Relaxed surfaces of CeThO4 (P4/mmm)

Miller indices refer to the conventional cell with roughly a = 3.9 Å, c = 5.5 Å. A slab's termination, or an adsorbate's site, needn't be the most stable one. Unless it was free, the lattice is the bulk crystal's, which may come from another functional.

A (101) slab (5 Ce, 20 O and 5 Th atoms), relaxed in PBEsol:
30
Lattice="3.876 0 0 0 6.712 0 0 0 29.8871" pbc="T T F"
O 1.938 3.391 7.897
O 0 6.67 7.885
Th 1.938 1.119 8.629
Ce 0 4.475 8.657
O 0 2.244 9.448
O 1.938 5.584 9.436
O 1.938 1.137 10.966
O 0 4.451 10.973
Ce 0 2.236 11.773
Th 1.938 5.593 11.78
O 0 0.023 12.579
O 1.938 3.329 12.553
O 0 2.215 14.141
O 1.938 5.61 14.167
Th 1.938 3.353 14.944
Ce 0 6.709 14.944
O 1.938 1.096 15.72
O 0 4.491 15.746
O 1.938 3.377 17.334
O 0 6.683 17.308
Th 1.938 1.113 18.107
Ce 0 4.47 18.114
O 0 2.255 18.914
O 1.938 5.57 18.921
O 0 4.462 20.439
O 1.938 1.123 20.452
Ce 0 2.231 21.231
Th 1.938 5.587 21.258
O 0 0.036 22.002
O 1.938 3.316 21.99

A (100) slab (8 Ce, 32 O and 8 Th atoms), relaxed in PBEsol:
48
Lattice="3.876 0 0 0 10.9595 0 0 0 31.1241" pbc="T T F"
O 0 1.374 7.933
O 0 4.106 7.933
Th 1.938 2.74 8.029
O 1.938 6.664 9.72
O 1.938 9.775 9.72
Ce 0 0.032 9.805
O 1.938 1.426 9.826
O 1.938 4.054 9.826
Ce 0 5.448 9.805
Th 1.938 8.22 11.517
O 0 6.838 11.634
O 0 9.602 11.634
O 0 1.338 11.734
O 0 4.142 11.734
Th 1.938 2.74 11.794
Ce 0 5.512 13.627
O 1.938 6.832 13.557
O 1.938 9.607 13.557
Ce 0 10.927 13.627
O 1.938 1.338 13.686
O 1.938 4.142 13.686
O 0 6.828 15.51
Th 1.938 8.22 15.493
O 0 9.611 15.51
O 0 1.348 15.614
Th 1.938 2.74 15.632
O 0 4.132 15.614
O 1.938 6.817 17.438
O 1.938 9.622 17.438
Ce 0 0.033 17.497
Ce 0 5.447 17.497
O 1.938 1.353 17.567
O 1.938 4.127 17.567
Th 1.938 8.22 19.33
O 0 6.818 19.391
O 0 9.621 19.391
O 0 1.358 19.49
O 0 4.122 19.49
Th 1.938 2.74 19.607
Ce 0 5.512 21.32
O 1.938 6.906 21.298
O 1.938 9.533 21.298
Ce 0 10.928 21.32
O 1.938 1.184 21.405
O 1.938 4.295 21.405
Th 1.938 8.22 23.095
O 0 6.853 23.191
O 0 9.586 23.191

A (201) slab (6 Ce, 24 O and 6 Th atoms), relaxed in PBEsol with the first 14 atoms held:
36
Lattice="3.876 0 0 0 11.6247 0 0 0 26.5827" pbc="T T F"
O 1.938 2.604 11.464
O 0 8.417 11.464
Ce 0 3.874 11.913
O 1.938 5.143 12.362
O 0 10.955 12.362
Th 1.938 0.645 12.827
O 0 1.958 13.291
O 1.938 7.771 13.291
Ce 0 9.04 13.74
O 0 4.497 14.189
O 1.938 10.309 14.189
Th 1.938 5.811 14.654
O 1.938 1.312 15.118
O 0 7.124 15.118
O 1.938 3.754 7.85
Ce 0 5.014 8.423
O 1.938 6.223 8.693
O 0 0.594 8.773
Th 1.938 1.872 9.196
O 0 3.216 9.68
O 1.938 9.179 9.692
Ce 0 10.35 10.137
O 0 5.782 10.513
O 1.938 0.013 10.586
Th 1.938 7.156 10.903
Ce 0 2.536 15.663
O 0 9.651 15.972
O 1.938 3.873 16.072
Th 1.938 10.961 16.447
O 0 0.583 16.867
O 1.938 6.481 16.902
Ce 0 7.801 17.348
O 1.938 9.017 17.798
O 0 3.431 17.88
Th 1.938 4.664 18.191
O 0 6.009 18.711
